Relaxed crystal structures

Y16PdAl15O48 (P-1), relaxed in r2SCAN0:
{"group": "P-1", "cell": {"a": 10.333, "b": 10.423, "c": 10.436, "alpha": 89.42, "beta": 60.53, "gamma": 60.48}, "sites": [["Y", "2i", 0.2132, 0.1531, 0.4045], ["Y", "2i", 0.2204, 0.6508, 0.9003], ["Y", "2i", 0.2286, 0.4017, 0.653], ["Y", "2i", 0.2336, 0.9033, 0.1528], ["Y", "2i", 0.2713, 0.5982, 0.3476], ["Y", "2i", 0.2773, 0.0932, 0.8424], ["Y", "2i", 0.2833, 0.3474, 0.0979], ["Y", "2i", 0.2859, 0.845, 0.5933], ["Pd", "1a", 0, 0, 0], ["Al", "1b", 0, 0, 0.5], ["Al", "1c", 0, 0.5, 0], ["Al", "1d", 0.5, 0, 0], ["Al", "1e", 0.5, 0.5, 0], ["Al", "1f", 0.5, 0, 0.5], ["Al", "1g", 0, 0.5, 0.5], ["Al", "1h", 0.5, 0.5, 0.5], ["Al", "2i", 0.001, 0.7475, 0.7473], ["Al", "2i", 0.0006, 0.7476, 0.2502], ["Al", "2i", 0.4915, 0.2542, 0.2561], ["Al", "2i", 0.4981, 0.2512, 0.7514], ["O", "2i", 0.029, 0.3894, 0.1391], ["O", "2i", 0.0294, 0.8868, 0.637], ["O", "2i", 0.043, 0.8308, 0.3766], ["O", "2i", 0.0453, 0.329, 0.8756], ["O", "2i", 0.0447, 0.625, 0.5799], ["O", "2i", 0.0517, 0.1308, 0.079], ["O", "2i", 0.0529, 0.3642, 0.6142], ["O", "2i", 0.0672, 0.8543, 0.1133], ["O", "2i", 0.2472, 0.3761, 0.3318], ["O", "2i", 0.249, 0.0798, 0.6276], ["O", "2i", 0.2504, 0.1262, 0.1703], ["O", "2i", 0.2497, 0.4193, 0.8759], ["O", "2i", 0.2501, 0.5796, 0.1252], ["O", "2i", 0.25, 0.6275, 0.6691], ["O", "2i", 0.2506, 0.9178, 0.3747], ["O", "2i", 0.2738, 0.8627, 0.8098], ["O", "2i", 0.4469, 0.3815, 0.4244], ["O", "2i", 0.4481, 0.1362, 0.8862], ["O", "2i", 0.4501, 0.6345, 0.3838], ["O", "2i", 0.4553, 0.1689, 0.6262], ["O", "2i", 0.4562, 0.6689, 0.1248], ["O", "2i", 0.4565, 0.8753, 0.9179], ["O", "2i", 0.4604, 0.1165, 0.3696], ["O", "2i", 0.4729, 0.6117, 0.862]]}

Y16PdAl15O48 (P-1), relaxed in PBEsol:
{"group": "P-1", "cell": {"a": 10.349, "b": 10.463, "c": 10.482, "alpha": 89.42, "beta": 60.61, "gamma": 60.57}, "sites": [["Y", "2i", 0.2114, 0.1543, 0.4058], ["Y", "2i", 0.2175, 0.6532, 0.9018], ["Y", "2i", 0.2283, 0.403, 0.6545], ["Y", "2i", 0.2328, 0.9049, 0.154], ["Y", "2i", 0.272, 0.5972, 0.3462], ["Y", "2i", 0.2773, 0.0914, 0.8412], ["Y", "2i", 0.2854, 0.346, 0.0962], ["Y", "2i", 0.2877, 0.8438, 0.592], ["Pd", "1a", 0, 0, 0], ["Al", "1b", 0, 0, 0.5], ["Al", "1c", 0, 0.5, 0], ["Al", "1d", 0.5, 0, 0], ["Al", "1e", 0.5, 0.5, 0], ["Al", "1f", 0.5, 0, 0.5], ["Al", "1g", 0, 0.5, 0.5], ["Al", "1h", 0.5, 0.5, 0.5], ["Al", "2i", 0.0001, 0.7475, 0.2505], ["Al", "2i", 0.0014, 0.7472, 0.7465], ["Al", "2i", 0.491, 0.2546, 0.2559], ["Al", "2i", 0.498, 0.251, 0.7515], ["O", "2i", 0.0302, 0.3901, 0.14], ["O", "2i", 0.0308, 0.8876, 0.6377], ["O", "2i", 0.0443, 0.8291, 0.3769], ["O", "2i", 0.0462, 0.6254, 0.5778], ["O", "2i", 0.0471, 0.3273, 0.8757], ["O", "2i", 0.0533, 0.1318, 0.0775], ["O", "2i", 0.0565, 0.3632, 0.613], ["O", "2i", 0.071, 0.8527, 0.1122], ["O", "2i", 0.2469, 0.3767, 0.3298], ["O", "2i", 0.249, 0.078, 0.6278], ["O", "2i", 0.2505, 0.126, 0.1722], ["O", "2i", 0.2497, 0.4214, 0.8757], ["O", "2i", 0.2497, 0.5783, 0.1256], ["O", "2i", 0.2502, 0.6268, 0.6705], ["O", "2i", 0.2507, 0.9196, 0.3742], ["O", "2i", 0.2737, 0.8626, 0.8079], ["O", "2i", 0.4446, 0.137, 0.8872], ["O", "2i", 0.4457, 0.381, 0.4257], ["O", "2i", 0.4472, 0.6355, 0.3847], ["O", "2i", 0.4538, 0.1705, 0.6259], ["O", "2i", 0.4547, 0.6709, 0.1243], ["O", "2i", 0.4551, 0.8747, 0.9197], ["O", "2i", 0.4596, 0.1156, 0.3684], ["O", "2i", 0.472, 0.6105, 0.8609]]}

Y16Al15VO48 (P-1), relaxed in r2SCAN0:
{"group": "P-1", "cell": {"a": 10.319, "b": 10.43, "c": 10.431, "alpha": 89.54, "beta": 60.37, "gamma": 60.39}, "sites": [["Y", "2i", 0.2139, 0.4025, 0.6526], ["Y", "2i", 0.2179, 0.9011, 0.1516], ["Y", "2i", 0.2269, 0.6526, 0.9044], ["Y", "2i", 0.2298, 0.1522, 0.4011], ["Y", "2i", 0.2691, 0.8498, 0.5989], ["Y", "2i", 0.271, 0.348, 0.0971], ["Y", "2i", 0.2828, 0.0979, 0.8481], ["Y", "2i", 0.2829, 0.5977, 0.3463], ["Al", "1a", 0, 0, 0], ["Al", "1b", 0, 0, 0.5], ["Al", "1c", 0, 0.5, 0], ["Al", "1d", 0.5, 0, 0], ["Al", "1e", 0.5, 0.5, 0], ["Al", "1f", 0.5, 0, 0.5], ["Al", "1g", 0, 0.5, 0.5], ["Al", "2i", 0.0007, 0.2494, 0.7492], ["Al", "2i", 0.0031, 0.2482, 0.2489], ["Al", "2i", 0.4991, 0.7512, 0.7522], ["Al", "2i", 0.4997, 0.752, 0.2496], ["V", "1h", 0.5, 0.5, 0.5], ["O", "2i", 0.0296, 0.6361, 0.3862], ["O", "2i", 0.0311, 0.1353, 0.8849], ["O", "2i", 0.0435, 0.8752, 0.8317], ["O", "2i", 0.0435, 0.0815, 0.6251], ["O", "2i", 0.0437, 0.5818, 0.125], ["O", "2i", 0.0472, 0.3739, 0.33], ["O", "2i", 0.0525, 0.6139, 0.8638], ["O", "2i", 0.0566, 0.1112, 0.3622], ["O", "2i", 0.2396, 0.631, 0.5823], ["O", "2i", 0.2491, 0.3307, 0.8769], ["O", "2i", 0.2493, 0.8762, 0.9202], ["O", "2i", 0.2502, 0.1686, 0.625], ["O", "2i", 0.2497, 0.6685, 0.1257], ["O", "2i", 0.2498, 0.8307, 0.3758], ["O", "2i", 0.2506, 0.1248, 0.0806], ["O", "2i", 0.2506, 0.3758, 0.4186], ["O", "2i", 0.447, 0.8857, 0.6361], ["O", "2i", 0.448, 0.3848, 0.1337], ["O", "2i", 0.4531, 0.6282, 0.6757], ["O", "2i", 0.4565, 0.1248, 0.1683], ["O", "2i", 0.4563, 0.419, 0.8742], ["O", "2i", 0.4558, 0.921, 0.3741], ["O", "2i", 0.4664, 0.3581, 0.6166], ["O", "2i", 0.469, 0.8644, 0.1142]]}

Y16Al15TiO48 (P-1), relaxed in r2SCAN0:
{"group": "P-1", "cell": {"a": 10.33, "b": 10.431, "c": 10.439, "alpha": 61.4, "beta": 60.38, "gamma": 60.39}, "sites": [["Y", "2i", 0.1136, 0.597, 0.6541], ["Y", "2i", 0.1176, 0.1524, 0.599], ["Y", "2i", 0.1194, 0.0979, 0.1519], ["Y", "2i", 0.1189, 0.6526, 0.0961], ["Y", "2i", 0.3795, 0.3464, 0.9051], ["Y", "2i", 0.38, 0.4039, 0.3453], ["Y", "2i", 0.3802, 0.8504, 0.4001], ["Y", "2i", 0.3808, 0.9012, 0.848], ["Al", "1a", 0, 0, 0], ["Al", "1b", 0, 0, 0.5], ["Al", "1c", 0, 0.5, 0], ["Al", "1d", 0.5, 0, 0], ["Al", "1e", 0.5, 0.5, 0], ["Al", "1f", 0.5, 0, 0.5], ["Al", "1g", 0, 0.5, 0.5], ["Al", "2i", 0.2482, 0.2481, 0.7512], ["Al", "2i", 0.2482, 0.752, 0.7499], ["Al", "2i", 0.2496, 0.7519, 0.2466], ["Al", "2i", 0.2506, 0.249, 0.251], ["Ti", "1h", 0.5, 0.5, 0.5], ["O", "2i", 0.0778, 0.3739, 0.6707], ["O", "2i", 0.0796, 0.6693, 0.8767], ["O", "2i", 0.0811, 0.8753, 0.168], ["O", "2i", 0.0816, 0.1685, 0.3749], ["O", "2i", 0.1233, 0.9211, 0.6256], ["O", "2i", 0.1245, 0.1247, 0.9196], ["O", "2i", 0.1258, 0.4181, 0.125], ["O", "2i", 0.1263, 0.6242, 0.4187], ["O", "2i", 0.1657, 0.3635, 0.3865], ["O", "2i", 0.1659, 0.3861, 0.8642], ["O", "2i", 0.1666, 0.8645, 0.8854], ["O", "2i", 0.1666, 0.8866, 0.3631], ["O", "2i", 0.3229, 0.6421, 0.6162], ["O", "2i", 0.3317, 0.1104, 0.6384], ["O", "2i", 0.332, 0.6155, 0.1325], ["O", "2i", 0.3337, 0.1349, 0.1155], ["O", "2i", 0.3673, 0.3702, 0.5829], ["O", "2i", 0.3737, 0.8779, 0.0783], ["O", "2i", 0.3754, 0.0813, 0.3748], ["O", "2i", 0.3756, 0.5805, 0.8736], ["O", "2i", 0.4184, 0.3313, 0.1259], ["O", "2i", 0.4178, 0.6311, 0.3201], ["O", "2i", 0.4188, 0.1256, 0.8313], ["O", "2i", 0.4201, 0.8295, 0.6233]]}

Y16Al15RuO48 (P-1), relaxed in r2SCAN0:
{"group": "P-1", "cell": {"a": 10.326, "b": 10.433, "c": 10.435, "alpha": 89.5, "beta": 60.45, "gamma": 60.4}, "sites": [["Y", "2i", 0.2109, 0.4041, 0.6535], ["Y", "2i", 0.2176, 0.9009, 0.1518], ["Y", "2i", 0.2248, 0.6535, 0.9064], ["Y", "2i", 0.2298, 0.1524, 0.4012], ["Y", "2i", 0.2691, 0.8479, 0.5986], ["Y", "2i", 0.2717, 0.3476, 0.0963], ["Y", "2i", 0.2829, 0.0977, 0.8474], ["Y", "2i", 0.2842, 0.5964, 0.3454], ["Al", "1a", 0, 0, 0], ["Al", "1b", 0, 0, 0.5], ["Al", "1c", 0, 0.5, 0], ["Al", "1d", 0.5, 0, 0], ["Al", "1e", 0.5, 0.5, 0], ["Al", "1f", 0.5, 0, 0.5], ["Al", "1g", 0, 0.5, 0.5], ["Al", "2i", 0.0012, 0.2488, 0.7484], ["Al", "2i", 0.0055, 0.2471, 0.2475], ["Al", "2i", 0.4987, 0.7523, 0.7529], ["Al", "2i", 0.4994, 0.7529, 0.2493], ["Ru", "1h", 0.5, 0.5, 0.5], ["O", "2i", 0.029, 0.6366, 0.3868], ["O", "2i", 0.0311, 0.1353, 0.8845], ["O", "2i", 0.0429, 0.8752, 0.8324], ["O", "2i", 0.0441, 0.081, 0.6248], ["O", "2i", 0.0438, 0.5819, 0.1251], ["O", "2i", 0.0501, 0.373, 0.3287], ["O", "2i", 0.0522, 0.614, 0.8641], ["O", "2i", 0.0592, 0.1094, 0.3607], ["O", "2i", 0.2325, 0.6339, 0.5822], ["O", "2i", 0.2489, 0.3305, 0.8774], ["O", "2i", 0.249, 0.8766, 0.9206], ["O", "2i", 0.2503, 0.1689, 0.6249], ["O", "2i", 0.2496, 0.6682, 0.1263], ["O", "2i", 0.2502, 0.8297, 0.3759], ["O", "2i", 0.2513, 0.1246, 0.0798], ["O", "2i", 0.2512, 0.3764, 0.4186], ["O", "2i", 0.446, 0.886, 0.6365], ["O", "2i", 0.4488, 0.3839, 0.1328], ["O", "2i", 0.4492, 0.6305, 0.6796], ["O", "2i", 0.4564, 0.1245, 0.1685], ["O", "2i", 0.456, 0.4194, 0.8737], ["O", "2i", 0.4558, 0.9216, 0.3734], ["O", "2i", 0.4637, 0.3555, 0.617], ["O", "2i", 0.4687, 0.8643, 0.1139]]}

Y16Al15SiO48 (P-1), relaxed in r2SCAN0:
{"group": "P-1", "cell": {"a": 10.346, "b": 10.381, "c": 10.385, "alpha": 89.4, "beta": 60.16, "gamma": 60.13}, "sites": [["Y", "2i", 0.2197, 0.3967, 0.6484], ["Y", "2i", 0.2215, 0.8984, 0.1472], ["Y", "2i", 0.2318, 0.6478, 0.9], ["Y", "2i", 0.2329, 0.1467, 0.3974], ["Y", "2i", 0.265, 0.8558, 0.6034], ["Y", "2i", 0.2675, 0.3521, 0.1028], ["Y", "2i", 0.2749, 0.6047, 0.3525], ["Y", "2i", 0.2795, 0.1018, 0.8516], ["Al", "1a", 0, 0, 0], ["Al", "1b", 0, 0, 0.5], ["Al", "1c", 0, 0.5, 0], ["Al", "1d", 0.5, 0, 0], ["Al", "1e", 0.5, 0.5, 0], ["Al", "1f", 0.5, 0, 0.5], ["Al", "1g", 0, 0.5, 0.5], ["Al", "2i", 0, 0.2497, 0.75], ["Al", "2i", 0.0008, 0.2499, 0.2481], ["Al", "2i", 0.4988, 0.2503, 0.2508], ["Al", "2i", 0.4997, 0.7498, 0.2494], ["Si", "1h", 0.5, 0.5, 0.5], ["O", "2i", 0.0298, 0.6347, 0.3848], ["O", "2i", 0.0321, 0.1338, 0.8841], ["O", "2i", 0.0331, 0.3793, 0.3362], ["O", "2i", 0.0347, 0.0862, 0.6286], ["O", "2i", 0.037, 0.8776, 0.8346], ["O", "2i", 0.0375, 0.5849, 0.1275], ["O", "2i", 0.0456, 0.1189, 0.3673], ["O", "2i", 0.0515, 0.6149, 0.8644], ["O", "2i", 0.2498, 0.1286, 0.0851], ["O", "2i", 0.2501, 0.1637, 0.6216], ["O", "2i", 0.2502, 0.665, 0.122], ["O", "2i", 0.251, 0.3353, 0.8758], ["O", "2i", 0.2506, 0.3719, 0.4144], ["O", "2i", 0.2512, 0.8354, 0.3785], ["O", "2i", 0.2514, 0.8686, 0.9128], ["O", "2i", 0.2627, 0.6223, 0.5806], ["O", "2i", 0.4494, 0.386, 0.137], ["O", "2i", 0.4505, 0.8835, 0.6344], ["O", "2i", 0.4632, 0.1218, 0.1651], ["O", "2i", 0.4633, 0.4146, 0.8713], ["O", "2i", 0.4642, 0.6153, 0.6583], ["O", "2i", 0.4641, 0.9123, 0.3726], ["O", "2i", 0.4693, 0.3714, 0.6096], ["O", "2i", 0.4689, 0.8652, 0.1151]]}

Y16Al15MoO48 (P-1), relaxed in r2SCAN0:
{"group": "P-1", "cell": {"a": 10.338, "b": 10.455, "c": 10.464, "alpha": 89.5, "beta": 60.4, "gamma": 60.38}, "sites": [["Y", "2i", 0.2103, 0.6536, 0.4027], ["Y", "2i", 0.2181, 0.1519, 0.9012], ["Y", "2i", 0.2247, 0.9066, 0.654], ["Y", "2i", 0.2297, 0.4007, 0.1532], ["Y", "2i", 0.2678, 0.5993, 0.853], ["Y", "2i", 0.2713, 0.0957, 0.3471], ["Y", "2i", 0.2826, 0.3434, 0.5975], ["Y", "2i", 0.2837, 0.8476, 0.0968], ["Al", "1a", 0, 0, 0], ["Al", "1b", 0, 0, 0.5], ["Al", "1c", 0, 0.5, 0], ["Al", "1d", 0.5, 0, 0], ["Al", "1e", 0.5, 0.5, 0], ["Al", "1f", 0.5, 0, 0.5], ["Al", "1g", 0, 0.5, 0.5], ["Al", "2i", 0.0013, 0.7489, 0.2488], ["Al", "2i", 0.0049, 0.2483, 0.247], ["Al", "2i", 0.4995, 0.2496, 0.7538], ["Al", "2i", 0.4987, 0.7541, 0.752], ["Mo", "1h", 0.5, 0.5, 0.5], ["O", "2i", 0.0282, 0.3863, 0.6364], ["O", "2i", 0.0317, 0.884, 0.1347], ["O", "2i", 0.0429, 0.625, 0.0823], ["O", "2i", 0.0439, 0.1248, 0.582], ["O", "2i", 0.0444, 0.8315, 0.8745], ["O", "2i", 0.0497, 0.3291, 0.373], ["O", "2i", 0.0541, 0.8624, 0.6128], ["O", "2i", 0.0599, 0.3605, 0.1087], ["O", "2i", 0.2321, 0.5814, 0.6355], ["O", "2i", 0.2482, 0.8786, 0.3297], ["O", "2i", 0.2483, 0.9221, 0.8781], ["O", "2i", 0.2494, 0.1263, 0.6687], ["O", "2i", 0.2499, 0.3761, 0.8302], ["O", "2i", 0.2502, 0.6254, 0.1684], ["O", "2i", 0.2509, 0.0802, 0.1246], ["O", "2i", 0.2507, 0.4184, 0.3766], ["O", "2i", 0.4464, 0.6368, 0.8862], ["O", "2i", 0.4473, 0.1318, 0.3844], ["O", "2i", 0.4497, 0.6839, 0.6317], ["O", "2i", 0.4548, 0.3733, 0.9241], ["O", "2i", 0.4562, 0.1679, 0.1249], ["O", "2i", 0.4563, 0.8731, 0.4194], ["O", "2i", 0.4653, 0.6159, 0.3492], ["O", "2i", 0.469, 0.114, 0.8646]]}

Y16Al15RhO48 (P-1), relaxed in r2SCAN0:
{"group": "P-1", "cell": {"a": 10.322, "b": 10.434, "c": 10.439, "alpha": 61.32, "beta": 60.4, "gamma": 60.38}, "sites": [["Y", "2i", 0.1156, 0.5971, 0.6525], ["Y", "2i", 0.1185, 0.1523, 0.5987], ["Y", "2i", 0.1193, 0.0977, 0.1524], ["Y", "2i", 0.1189, 0.6522, 0.0969], ["Y", "2i", 0.3787, 0.3471, 0.9054], ["Y", "2i", 0.381, 0.4033, 0.3448], ["Y", "2i", 0.3815, 0.8483, 0.4016], ["Y", "2i", 0.3816, 0.9011, 0.8482], ["Al", "1a", 0, 0, 0], ["Al", "1b", 0, 0, 0.5], ["Al", "1c", 0, 0.5, 0], ["Al", "1d", 0.5, 0, 0], ["Al", "1e", 0.5, 0.5, 0], ["Al", "1f", 0.5, 0, 0.5], ["Al", "1g", 0, 0.5, 0.5], ["Al", "2i", 0.248, 0.2476, 0.7525], ["Al", "2i", 0.2481, 0.7526, 0.7509], ["Al", "2i", 0.2487, 0.752, 0.2477], ["Al", "2i", 0.2499, 0.249, 0.2512], ["Rh", "1h", 0.5, 0.5, 0.5], ["O", "2i", 0.0787, 0.3735, 0.6703], ["O", "2i", 0.0796, 0.6695, 0.8776], ["O", "2i", 0.081, 0.1687, 0.3751], ["O", "2i", 0.0807, 0.8754, 0.1685], ["O", "2i", 0.1228, 0.9214, 0.6265], ["O", "2i", 0.1243, 0.1249, 0.9199], ["O", "2i", 0.1254, 0.418, 0.1252], ["O", "2i", 0.1267, 0.6241, 0.4183], ["O", "2i", 0.1655, 0.3639, 0.3862], ["O", "2i", 0.1666, 0.3865, 0.8633], ["O", "2i", 0.1669, 0.8645, 0.8862], ["O", "2i", 0.1671, 0.8862, 0.3636], ["O", "2i", 0.3195, 0.6458, 0.6158], ["O", "2i", 0.3322, 0.1109, 0.6384], ["O", "2i", 0.3326, 0.6158, 0.1331], ["O", "2i", 0.3338, 0.1351, 0.1154], ["O", "2i", 0.3692, 0.368, 0.5806], ["O", "2i", 0.3741, 0.8767, 0.0797], ["O", "2i", 0.3747, 0.0811, 0.3754], ["O", "2i", 0.3754, 0.5809, 0.874], ["O", "2i", 0.4183, 0.1253, 0.832], ["O", "2i", 0.4179, 0.3317, 0.1261], ["O", "2i", 0.4204, 0.6298, 0.3199], ["O", "2i", 0.4197, 0.8304, 0.6247]]}

Y16Al15CrO48 (P-1), relaxed in r2SCAN0:
{"group": "P-1", "cell": {"a": 10.316, "b": 10.426, "c": 10.426, "alpha": 89.55, "beta": 60.36, "gamma": 60.36}, "sites": [["Y", "2i", 0.2151, 0.6521, 0.402], ["Y", "2i", 0.2177, 0.1516, 0.9012], ["Y", "2i", 0.2278, 0.9033, 0.6522], ["Y", "2i", 0.2295, 0.4012, 0.152], ["Y", "2i", 0.2698, 0.5987, 0.8495], ["Y", "2i", 0.2707, 0.0977, 0.3482], ["Y", "2i", 0.2827, 0.3466, 0.598], ["Y", "2i", 0.2827, 0.8482, 0.098], ["Al", "1a", 0, 0, 0], ["Al", "1b", 0, 0, 0.5], ["Al", "1c", 0, 0.5, 0], ["Al", "1d", 0.5, 0, 0], ["Al", "1e", 0.5, 0.5, 0], ["Al", "1f", 0.5, 0, 0.5], ["Al", "1g", 0, 0.5, 0.5], ["Al", "2i", 0.0005, 0.7495, 0.2496], ["Al", "2i", 0.0022, 0.2491, 0.2488], ["Al", "2i", 0.4998, 0.2496, 0.7515], ["Al", "2i", 0.4996, 0.7514, 0.7509], ["Cr", "1h", 0.5, 0.5, 0.5], ["O", "2i", 0.0299, 0.3859, 0.6359], ["O", "2i", 0.031, 0.8851, 0.1353], ["O", "2i", 0.0435, 0.1251, 0.5817], ["O", "2i", 0.0436, 0.625, 0.0816], ["O", "2i", 0.0436, 0.8316, 0.8749], ["O", "2i", 0.0458, 0.3306, 0.3743], ["O", "2i", 0.0526, 0.8638, 0.6139], ["O", "2i", 0.0548, 0.3629, 0.1124], ["O", "2i", 0.2429, 0.5815, 0.629], ["O", "2i", 0.2493, 0.8765, 0.3309], ["O", "2i", 0.2503, 0.0809, 0.1249], ["O", "2i", 0.2499, 0.1255, 0.6685], ["O", "2i", 0.2498, 0.3754, 0.8311], ["O", "2i", 0.2504, 0.4185, 0.3755], ["O", "2i", 0.2502, 0.625, 0.1685], ["O", "2i", 0.2496, 0.9196, 0.8759], ["O", "2i", 0.4475, 0.636, 0.8857], ["O", "2i", 0.448, 0.1342, 0.385], ["O", "2i", 0.4537, 0.6744, 0.6274], ["O", "2i", 0.4564, 0.1684, 0.1248], ["O", "2i", 0.456, 0.3742, 0.9204], ["O", "2i", 0.4565, 0.8744, 0.4188], ["O", "2i", 0.4675, 0.6155, 0.3589], ["O", "2i", 0.469, 0.1142, 0.8645]]}
